Relaxed structures: Fm-3m Mg2Si(111) on P63mc ZnO(11-20)

5 cells of Mg2Si(111) on 3 of ZnO(11-20), with [1-21] along [1-101]; the film is strained by +4.7% and −3.6% in the plane and +0.1% along its normal. The learned potential PET-MAD placed the film on the substrate, for up to three pairs of terminations. DFT then relaxed up to 6 Å on each side of the interface, with the rest of the substrate held and the rest of the film rigid, and the same atoms of each slab alone.

The interface (70 Mg, 84 O, 35 Si and 84 Zn atoms), relaxed in r2SCAN+rVV10:
273
Lattice="5.2019 5.5981 0 -10.4037 5.5981 0 0 0 60.48" pbc="T T F"
O -4.56 4.628 7.175
O 0.642 4.628 7.175
O -7.161 6.578 7.173
O -1.959 6.578 7.173
O 3.242 6.578 7.173
O -4.56 10.227 7.175
Zn -0.137 0.711 7.418
Zn -7.939 4.895 7.421
Zn -2.737 4.895 7.421
Zn 2.465 4.895 7.421
Zn -5.339 6.309 7.418
Zn -0.137 6.309 7.418
Zn -2.601 1.911 8.743
Zn -5.202 3.692 8.742
Zn 0 3.692 8.742
Zn -7.803 7.509 8.743
Zn -2.601 7.509 8.743
Zn -5.202 9.29 8.742
O 0.631 1.844 8.794
O -1.97 3.761 8.793
O 3.232 3.761 8.793
O -4.571 7.442 8.794
O 0.631 7.442 8.794
O -1.97 9.359 8.793
Zn -0.009 0.916 10.424
Zn -7.811 4.683 10.426
O -4.584 4.651 10.391
Zn -2.61 4.683 10.426
O 0.618 4.651 10.391
Zn 2.592 4.683 10.426
O -7.186 6.548 10.391
Zn -5.211 6.514 10.424
O -1.984 6.548 10.391
Zn -0.009 6.514 10.424
O 3.218 6.548 10.391
O -4.584 10.249 10.391
Zn -2.599 1.866 12.013
O 0.627 1.866 12.013
Zn -5.2 3.732 12.013
O -1.974 3.732 12.013
Zn 0.002 3.732 12.013
O 3.228 3.732 12.013
Zn -7.801 7.464 12.013
O -4.574 7.464 12.013
Zn -2.599 7.464 12.013
O 0.627 7.464 12.013
Zn -5.2 9.33 12.013
O -1.974 9.33 12.013
Zn 0.002 0.933 13.629
Zn -7.801 4.665 13.629
O -4.574 4.665 13.629
Zn -2.599 4.665 13.629
O 0.627 4.665 13.629
Zn 2.603 4.665 13.629
O -7.175 6.531 13.629
Zn -5.2 6.531 13.629
O -1.974 6.531 13.629
Zn 0.002 6.531 13.629
O 3.228 6.531 13.629
O -4.574 10.263 13.629
Zn -2.599 1.866 15.245
O 0.627 1.866 15.245
Zn -5.2 3.732 15.245
O -1.974 3.732 15.245
Zn 0.002 3.732 15.245
O 3.228 3.732 15.245
Zn -7.801 7.464 15.245
O -4.574 7.464 15.245
Zn -2.599 7.464 15.245
O 0.627 7.464 15.245
Zn -5.2 9.33 15.245
O -1.974 9.33 15.245
Zn 0.002 0.933 16.861
Zn -7.801 4.665 16.861
O -4.574 4.665 16.861
Zn -2.599 4.665 16.861
O 0.627 4.665 16.861
Zn 2.603 4.665 16.861
O -7.175 6.531 16.861
Zn -5.2 6.531 16.861
O -1.974 6.531 16.861
Zn 0.002 6.531 16.861
O 3.228 6.531 16.861
O -4.574 10.263 16.861
Zn -2.599 1.866 18.477
O 0.627 1.866 18.477
Zn -5.2 3.732 18.477
O -1.974 3.732 18.477
Zn 0.002 3.732 18.477
O 3.228 3.732 18.477
Zn -7.801 7.464 18.477
O -4.574 7.464 18.477
Zn -2.599 7.464 18.477
O 0.627 7.464 18.477
Zn -5.2 9.33 18.477
O -1.974 9.33 18.477
Zn 0.002 0.933 20.093
Zn -7.801 4.665 20.093
O -4.574 4.665 20.093
Zn -2.599 4.665 20.093
O 0.627 4.665 20.093
Zn 2.603 4.665 20.093
O -7.175 6.531 20.093
Zn -5.2 6.531 20.093
O -1.974 6.531 20.093
Zn 0.002 6.531 20.093
O 3.228 6.531 20.093
O -4.574 10.263 20.093
Zn -2.599 1.866 21.709
O 0.627 1.866 21.709
Zn -5.2 3.732 21.709
O -1.974 3.732 21.709
Zn 0.002 3.732 21.709
O 3.228 3.732 21.709
Zn -7.801 7.464 21.709
O -4.574 7.464 21.709
Zn -2.599 7.464 21.709
O 0.627 7.464 21.709
Zn -5.2 9.33 21.709
O -1.974 9.33 21.709
Zn 0.011 0.886 23.293
Zn -7.793 4.66 23.337
Zn -2.638 4.702 23.279
O 0.616 4.7 23.308
Zn 2.591 4.653 23.297
O -7.164 6.519 23.31
Zn -5.194 6.538 23.337
O 3.236 6.51 23.281
Zn -0.027 6.558 23.333
O -4.568 10.226 23.346
O -4.604 4.652 23.354
O -2.001 6.56 23.363
Zn -2.661 1.883 24.812
O 0.682 1.9 24.823
O -2.029 3.743 24.886
Zn -0.057 3.703 24.865
O 3.272 3.703 24.868
Zn -7.75 7.436 24.944
Zn -5.232 3.768 25.012
O -4.593 7.414 24.989
Zn -2.623 7.52 24.985
O 0.579 7.475 24.979
Zn -5.155 9.307 25.004
O -1.996 9.372 24.982
Zn 2.477 4.698 26.319
O 3.337 6.497 26.336
Zn 0.117 0.967 26.423
Zn -2.639 4.798 26.418
O 0.512 4.623 26.487
O -7.208 6.545 26.614
Zn -0.079 6.495 26.584
O -4.534 10.309 26.588
Zn -7.74 4.641 26.704
O -4.579 4.625 26.689
Zn -5.232 6.538 26.673
O -2.046 6.63 26.669
Zn -2.449 2.098 27.687
O 0.624 1.886 28.043
O -1.979 3.872 28.019
O -4.808 7.87 28.047
O 2.884 3.931 28.051
O 1.05 6.961 28.123
O -1.682 9.171 28.087
Zn -4.881 3.356 28.249
Zn 0.002 3.744 28.192
Zn -7.761 7.551 28.221
Zn -5.541 9.803 28.183
Zn -2.822 7.556 28.284
Mg 1.916 5.382 29.187
Mg -2.362 4.723 29.767
Mg 0.552 1.408 29.914
Mg -5.317 7.814 29.914
Mg -6.761 3.874 30
Si 4.216 5.063 30.609
Si -7.346 6.39 30.648
Si -4.256 3.147 30.71
Si 0.06 4.049 30.697
Si -2.943 7.311 30.787
Mg -1.866 2.162 31.502
Mg -0.477 6.628 31.534
Mg 2.467 3.299 31.596
Mg -3.839 10.032 31.65
Mg -4.791 5.554 31.694
Mg -4.181 3.055 33.425
Mg 0.026 4.105 33.407
Mg 4.197 5.243 33.4
Mg -7.275 6.41 33.42
Mg -3.024 7.442 33.46
Si -1.721 2.243 34.279
Si 2.459 3.39 34.348
Si -0.629 6.718 34.348
Si -3.772 10.088 34.337
Si -4.843 5.647 34.382
Mg 0.729 1.502 35.257
Mg -6.553 3.741 35.257
Mg -2.392 4.861 35.257
Mg 1.77 5.981 35.257
Mg -5.513 8.22 35.257
Mg -1.709 2.273 37.075
Mg 2.453 3.393 37.075
Mg -4.83 5.632 37.075
Mg -0.668 6.752 37.075
Mg -3.789 10.111 37.075
Si 0.724 1.514 37.994
Si -6.559 3.754 37.994
Si -2.398 4.873 37.994
Si 1.764 5.993 37.994
Si -5.519 8.232 37.994
Mg -4.126 2.995 38.911
Mg 0.036 4.114 38.911
Mg 4.197 5.234 38.911
Mg -7.247 6.354 38.911
Mg -3.086 7.473 38.911
Mg 0.719 1.527 40.728
Mg -6.564 3.766 40.728
Mg -2.402 4.886 40.728
Mg 1.759 6.005 40.728
Mg -5.523 8.245 40.728
Si -4.131 3.007 41.647
Si 0.03 4.127 41.647
Si 4.191 5.247 41.647
Si -7.253 6.366 41.647
Si -3.091 7.486 41.647
Mg -1.698 2.248 42.564
Mg 2.463 3.368 42.564
Mg -4.819 5.607 42.564
Mg -0.658 6.727 42.564
Mg -3.779 10.086 42.564
Mg -4.136 3.02 44.382
Mg 0.025 4.139 44.382
Mg 4.187 5.259 44.382
Mg -7.257 6.378 44.382
Mg -3.096 7.498 44.382
Si -1.704 2.261 45.301
Si 2.458 3.38 45.301
Si -4.825 5.62 45.301
Si -0.664 6.739 45.301
Si -3.785 10.098 45.301
Mg 0.729 1.502 46.218
Mg -6.553 3.741 46.218
Mg -2.392 4.861 46.218
Mg 1.77 5.981 46.218
Mg -5.513 8.22 46.218
Mg -1.709 2.273 48.035
Mg 2.453 3.393 48.035
Mg -4.83 5.632 48.035
Mg -0.668 6.752 48.035
Mg -3.789 10.111 48.035
Si 0.724 1.513 48.929
Si -6.559 3.752 48.929
Si -2.397 4.872 48.929
Si 1.764 5.991 48.929
Si -5.518 8.23 48.929
Mg -4.128 2.995 49.874
Mg 0.034 4.114 49.874
Mg 4.195 5.234 49.874
Mg -7.249 6.354 49.874
Mg -3.087 7.473 49.874
Mg 0.715 1.543 51.64
Mg -6.568 3.782 51.64
Mg -2.406 4.902 51.64
Mg 1.755 6.021 51.64
Mg -5.528 8.261 51.64
Si -4.144 3.05 52.645
Si 0.018 4.17 52.645
Si 4.179 5.29 52.645
Si -7.265 6.409 52.645
Si -3.103 7.529 52.645
Mg -1.713 2.296 53.327
Mg 2.448 3.415 53.327
Mg -4.834 5.654 53.327
Mg -0.673 6.774 53.327
Mg -3.794 10.133 53.327

The strained slab of Fm-3m Mg2Si(111) alone (70 Mg and 35 Si atoms), relaxed in r2SCAN+rVV10:
105
Lattice="5.2019 5.5981 0 -10.4037 5.5981 0 0 0 38.4" pbc="T T F"
Mg 0.725 1.477 7.522
Mg -6.556 3.716 7.524
Mg -2.396 4.837 7.523
Mg 1.766 5.955 7.523
Mg -5.516 8.194 7.523
Si -4.125 2.962 8.2
Si 0.035 4.081 8.199
Si 4.199 5.2 8.199
Si -7.246 6.319 8.2
Si -3.086 7.439 8.2
Mg -1.702 2.229 9.204
Mg 2.459 3.348 9.205
Mg -4.823 5.588 9.206
Mg -0.662 6.708 9.205
Mg -3.782 10.067 9.205
Mg -4.143 3.018 10.97
Mg 0.018 4.138 10.969
Mg 4.18 5.258 10.97
Mg -7.265 6.378 10.971
Mg -3.103 7.497 10.97
Si -1.712 2.261 11.913
Si 2.45 3.382 11.912
Si -4.833 5.621 11.911
Si -0.671 6.739 11.913
Si -3.793 10.099 11.912
Mg 0.72 1.501 12.809
Mg -6.562 3.74 12.809
Mg -2.401 4.86 12.809
Mg 1.761 5.979 12.809
Mg -5.522 8.218 12.809
Mg -1.717 2.272 14.626
Mg 2.444 3.392 14.626
Mg -4.838 5.631 14.626
Mg -0.677 6.75 14.626
Mg -3.798 10.109 14.626
Si 0.715 1.513 15.545
Si -6.568 3.752 15.545
Si -2.406 4.872 15.545
Si 1.755 5.992 15.545
Si -5.527 8.231 15.545
Mg -4.135 2.994 16.462
Mg 0.027 4.113 16.462
Mg 4.188 5.233 16.462
Mg -7.256 6.352 16.462
Mg -3.094 7.472 16.462
Mg 0.71 1.526 18.28
Mg -6.572 3.765 18.28
Mg -2.411 4.884 18.28
Mg 1.751 6.004 18.28
Mg -5.532 8.243 18.28
Si -4.14 3.006 19.199
Si 0.021 4.126 19.199
Si 4.183 5.245 19.199
Si -7.261 6.365 19.199
Si -3.1 7.484 19.199
Mg -1.707 2.247 20.116
Mg 2.454 3.367 20.116
Mg -4.828 5.606 20.116
Mg -0.667 6.726 20.116
Mg -3.788 10.084 20.116
Mg -4.145 3.018 21.933
Mg 0.017 4.138 21.933
Mg 4.178 5.258 21.933
Mg -7.266 6.377 21.933
Mg -3.104 7.497 21.933
Si -1.713 2.26 22.852
Si 2.449 3.379 22.852
Si -4.834 5.618 22.852
Si -0.672 6.738 22.852
Si -3.793 10.097 22.852
Mg 0.72 1.501 23.769
Mg -6.562 3.74 23.769
Mg -2.401 4.86 23.769
Mg 1.761 5.979 23.769
Mg -5.522 8.218 23.769
Mg -1.717 2.272 25.587
Mg 2.444 3.392 25.587
Mg -4.838 5.631 25.587
Mg -0.677 6.75 25.587
Mg -3.798 10.109 25.587
Si 0.715 1.512 26.48
Si -6.567 3.751 26.48
Si -2.406 4.87 26.48
Si 1.756 5.99 26.48
Si -5.527 8.229 26.48
Mg -4.136 2.993 27.425
Mg 0.025 4.113 27.425
Mg 4.187 5.233 27.425
Mg -7.257 6.352 27.425
Mg -3.096 7.472 27.425
Mg 0.706 1.542 29.191
Mg -6.577 3.781 29.191
Mg -2.415 4.901 29.191
Mg 1.746 6.02 29.191
Mg -5.536 8.259 29.191
Si -4.152 3.049 30.197
Si 0.009 4.169 30.197
Si 4.171 5.288 30.197
Si -7.273 6.408 30.197
Si -3.112 7.528 30.197
Mg -1.722 2.294 30.878
Mg 2.44 3.414 30.878
Mg -4.843 5.653 30.878
Mg -0.681 6.773 30.878
Mg -3.802 10.132 30.878
